Relaxed structures: Fm-3m SnTe(110) on I-42d CuGaS2(110)

4 cells of SnTe(110) on 3 of CuGaS2(110), with [001] along [1-11]; the film is strained by +2.5% and +1.1% in the plane and −1.5% along its normal. The learned potential PET-MAD placed the film on the substrate, for up to three pairs of terminations. DFT then relaxed up to 6 Å on each side of the interface, with the rest of the substrate held and the rest of the film rigid, and the same atoms of each slab alone.

The interface (36 Cu, 36 Ga, 72 S, 40 Sn and 40 Te atoms), relaxed in r2SCAN+rVV10:
224
Lattice="6.4373 0 0 0.2435 18.2918 0 0 0 57.6" pbc="T T F"
S 3.248 2.337 7.039
S 1.183 8.434 7.039
S 5.556 14.531 7.039
S 5.389 5.406 7.363
S 3.324 11.504 7.363
S 1.26 17.601 7.363
Ga 2.929 0.373 7.884
Cu 5.068 3.237 7.892
Ga 0.864 6.47 7.884
Cu 3.003 9.334 7.892
Ga 5.237 12.568 7.884
Cu 0.939 15.431 7.892
Cu 2.353 2.87 9.06
Cu 0.289 8.968 9.06
Cu 4.661 15.065 9.06
S 2.195 5.25 9.238
Ga 4.312 6.092 9.236
S 6.568 11.347 9.238
Ga 2.247 12.189 9.236
S 4.503 17.445 9.238
Ga 6.62 18.287 9.236
S 0.088 2.283 9.271
S 4.461 8.38 9.271
S 2.397 14.477 9.271
S 3.263 2.287 11.105
Ga 5.424 3.061 11.115
S 5.42 5.346 11.122
Cu 1.143 6.093 11.1
S 1.199 8.384 11.105
Ga 3.359 9.158 11.115
S 3.355 11.443 11.122
Cu 5.516 12.19 11.1
S 5.572 14.482 11.105
Ga 1.295 15.255 11.115
S 1.29 17.541 11.122
Cu 3.451 18.287 11.1
Cu 0 0 12.991
S 6.467 2.285 12.993
Ga 2.186 3.049 12.991
S 2.218 5.337 12.989
Cu 4.373 6.097 12.991
S 4.402 8.382 12.993
Ga 0.122 9.146 12.991
S 0.153 11.434 12.989
Cu 2.308 12.194 12.991
S 2.337 14.48 12.993
Ga 4.495 15.243 12.991
S 4.526 17.531 12.989
Ga 3.219 0 14.867
S 3.25 2.288 14.868
Cu 5.405 3.049 14.867
S 5.434 5.334 14.865
Ga 1.154 6.097 14.867
S 1.185 8.385 14.868
Cu 3.34 9.146 14.867
S 3.37 11.431 14.865
Ga 5.527 12.194 14.867
S 5.558 14.482 14.868
Cu 1.276 15.243 14.867
S 1.305 17.528 14.865
Ga 0 0 16.742
S 0.031 2.288 16.741
Cu 2.186 3.049 16.742
S 2.216 5.334 16.744
Ga 4.373 6.097 16.742
S 4.404 8.385 16.741
Cu 0.122 9.146 16.742
S 6.588 11.431 16.744
Ga 2.308 12.194 16.742
S 2.34 14.482 16.741
Cu 4.495 15.243 16.742
S 4.524 17.528 16.744
Cu 3.219 0 18.618
S 3.248 2.285 18.616
Ga 5.405 3.049 18.618
S 5.436 5.337 18.62
Cu 1.154 6.097 18.618
S 1.183 8.382 18.616
Ga 3.34 9.146 18.618
S 3.372 11.434 18.62
Cu 5.527 12.194 18.618
S 5.556 14.48 18.616
Ga 1.276 15.243 18.618
S 1.307 17.531 18.62
Cu 0 0 20.494
S 6.467 2.285 20.496
Ga 2.186 3.049 20.494
S 2.218 5.337 20.492
Cu 4.373 6.097 20.494
S 4.402 8.382 20.496
Ga 0.122 9.146 20.494
S 0.153 11.434 20.492
Cu 2.308 12.194 20.494
S 2.337 14.48 20.496
Ga 4.495 15.243 20.494
S 4.526 17.531 20.492
Ga 3.219 0 22.37
S 3.25 2.288 22.372
Cu 5.405 3.049 22.37
S 5.434 5.334 22.368
Ga 1.154 6.097 22.37
S 1.185 8.385 22.372
Cu 3.34 9.146 22.37
S 3.37 11.431 22.368
Ga 5.527 12.194 22.37
S 5.558 14.482 22.372
Cu 1.276 15.243 22.37
S 1.305 17.528 22.368
S 6.449 2.289 24.247
S 2.223 5.304 24.21
Ga 4.367 6.106 24.231
S 4.427 8.383 24.206
Cu 0.131 9.171 24.25
Ga 2.332 12.21 24.248
Ga 6.68 18.289 24.25
Cu 2.176 3.019 24.256
S 0.171 11.452 24.269
S 2.312 14.496 24.256
Cu 4.493 15.219 24.294
S 4.522 17.52 24.258
Cu 1.137 6.108 26.024
S 3.216 2.288 26.143
Ga 5.366 3.053 26.124
S 5.416 5.346 26.123
S 1.225 8.381 26.074
Ga 3.394 9.12 26.112
S 3.479 11.419 26.071
Ga 1.193 15.246 26.128
S 1.342 17.537 26.117
S 5.484 14.467 26.231
Cu 3.573 18.281 26.21
Cu 5.649 12.188 26.25
Cu 6.036 0.111 27.532
Cu 2.054 12.265 27.538
Cu 4.045 6.241 27.677
S 2.043 5.335 27.935
S 6.419 2.298 28.012
Ga 2.155 3.074 28.035
S 4.432 8.42 27.977
S 2.223 14.446 27.987
Ga 4.33 15.408 28.028
Ga 0.279 8.925 28.12
S 0.194 11.284 28.109
S 4.363 17.611 28.209
Sn 1.004 6.722 29.99
Te 3.143 2.077 30.285
Sn 0.492 10.708 30.666
Te 4.688 14.905 30.66
Te 3.876 6.348 30.761
Te 3.922 10.663 30.76
Sn 1.16 15.289 30.838
Sn 0.307 1.531 30.893
Sn 3.531 4.082 32.581
Te 0.238 3.866 32.78
Sn 3.913 8.477 32.8
Sn 4.082 12.752 32.779
Te 0.688 8.389 32.946
Te 1.053 13.054 32.872
Sn 4.173 17.53 32.936
Te 1.131 17.561 32.95
Sn 0.481 1.717 35.044
Te 4.243 15.388 35.034
Te 3.907 1.502 35.088
Sn 0.545 6.173 35.057
Sn 0.752 10.602 35.092
Te 3.949 6.157 35.18
Te 4.079 10.726 35.193
Sn 0.864 15.273 35.18
Te 0.73 3.856 37.298
Sn 3.948 3.856 37.298
Te 0.791 8.429 37.298
Sn 4.009 8.429 37.298
Te 0.852 13.002 37.298
Sn 4.07 13.002 37.298
Te 0.912 17.575 37.298
Sn 4.131 17.575 37.298
Sn 0.699 1.569 39.504
Te 3.918 1.569 39.504
Sn 0.76 6.142 39.504
Te 3.979 6.142 39.504
Sn 0.821 10.715 39.504
Te 4.04 10.715 39.504
Sn 0.882 15.288 39.504
Te 4.1 15.288 39.504
Te 0.73 3.856 41.711
Sn 3.948 3.856 41.711
Te 0.791 8.429 41.711
Sn 4.009 8.429 41.711
Te 0.852 13.002 41.711
Sn 4.07 13.002 41.711
Te 0.912 17.575 41.711
Sn 4.131 17.575 41.711
Sn 0.699 1.569 43.918
Te 3.918 1.569 43.918
Sn 0.76 6.142 43.918
Te 3.979 6.142 43.918
Sn 0.821 10.715 43.918
Te 4.04 10.715 43.918
Sn 0.882 15.288 43.918
Te 4.1 15.288 43.918
Te 0.73 3.856 46.124
Sn 3.948 3.856 46.124
Te 0.791 8.429 46.124
Sn 4.009 8.429 46.124
Te 0.852 13.002 46.124
Sn 4.07 13.002 46.124
Te 0.912 17.575 46.124
Sn 4.131 17.575 46.124
Sn 0.698 1.577 48.535
Te 3.976 1.566 48.483
Sn 0.759 6.15 48.535
Te 4.037 6.139 48.483
Sn 0.82 10.723 48.535
Te 4.098 10.712 48.483
Sn 0.881 15.296 48.535
Te 4.159 15.285 48.483
Sn 3.752 3.849 50.458
Te 0.837 3.861 50.536
Te 0.898 8.434 50.536
Sn 3.813 8.422 50.458
Te 0.959 13.007 50.536
Sn 3.874 12.995 50.458
Te 1.02 17.58 50.536
Sn 3.935 17.568 50.458

The strained slab of Fm-3m SnTe(110) alone (40 Sn and 40 Te atoms), relaxed in r2SCAN+rVV10:
80
Lattice="6.4373 0 0 0.2435 18.2918 0 0 0 33.6" pbc="T T F"
Te 3.947 1.581 6.869
Te 4.008 6.154 6.869
Te 4.069 10.726 6.869
Te 4.13 15.299 6.869
Sn 0.402 1.563 7.006
Sn 0.463 6.136 7.006
Sn 0.523 10.709 7.006
Sn 0.584 15.282 7.006
Sn 3.86 3.861 8.864
Sn 3.921 8.434 8.864
Sn 3.981 13.007 8.864
Sn 4.042 17.579 8.864
Te 0.716 3.852 8.977
Te 0.777 8.425 8.977
Te 0.838 12.998 8.977
Te 0.898 17.571 8.977
Te 3.947 1.575 11.307
Te 4.008 6.147 11.307
Te 4.069 10.72 11.307
Te 4.13 15.293 11.307
Sn 0.476 1.556 11.371
Sn 0.537 6.129 11.371
Sn 0.597 10.702 11.371
Sn 0.658 15.275 11.371
Te 0.687 3.852 13.465
Sn 3.906 3.852 13.465
Te 0.748 8.425 13.465
Sn 3.967 8.425 13.465
Te 0.809 12.998 13.465
Sn 4.028 12.998 13.465
Te 0.87 17.571 13.465
Sn 4.089 17.571 13.465
Sn 0.657 1.566 15.672
Te 3.876 1.566 15.672
Sn 0.718 6.139 15.672
Te 3.937 6.139 15.672
Sn 0.779 10.712 15.672
Te 3.997 10.712 15.672
Sn 0.84 15.285 15.672
Te 4.058 15.285 15.672
Te 0.687 3.852 17.878
Sn 3.906 3.852 17.878
Te 0.748 8.425 17.878
Sn 3.967 8.425 17.878
Te 0.809 12.998 17.878
Sn 4.028 12.998 17.878
Te 0.87 17.571 17.878
Sn 4.089 17.571 17.878
Sn 0.657 1.566 20.085
Te 3.876 1.566 20.085
Sn 0.718 6.139 20.085
Te 3.937 6.139 20.085
Sn 0.779 10.712 20.085
Te 3.997 10.712 20.085
Sn 0.84 15.285 20.085
Te 4.058 15.285 20.085
Te 0.687 3.852 22.292
Sn 3.906 3.852 22.292
Te 0.748 8.425 22.292
Sn 3.967 8.425 22.292
Te 0.809 12.998 22.292
Sn 4.028 12.998 22.292
Te 0.87 17.571 22.292
Sn 4.089 17.571 22.292
Sn 0.656 1.573 24.702
Te 3.934 1.562 24.651
Sn 0.716 6.146 24.702
Te 3.995 6.135 24.651
Sn 0.777 10.719 24.702
Te 4.055 10.708 24.651
Sn 0.838 15.292 24.702
Te 4.116 15.281 24.651
Sn 3.71 3.845 26.626
Sn 3.771 8.418 26.626
Sn 3.832 12.991 26.626
Sn 3.893 17.564 26.626
Te 0.795 3.858 26.704
Te 0.856 8.431 26.704
Te 0.917 13.004 26.704
Te 0.978 17.577 26.704
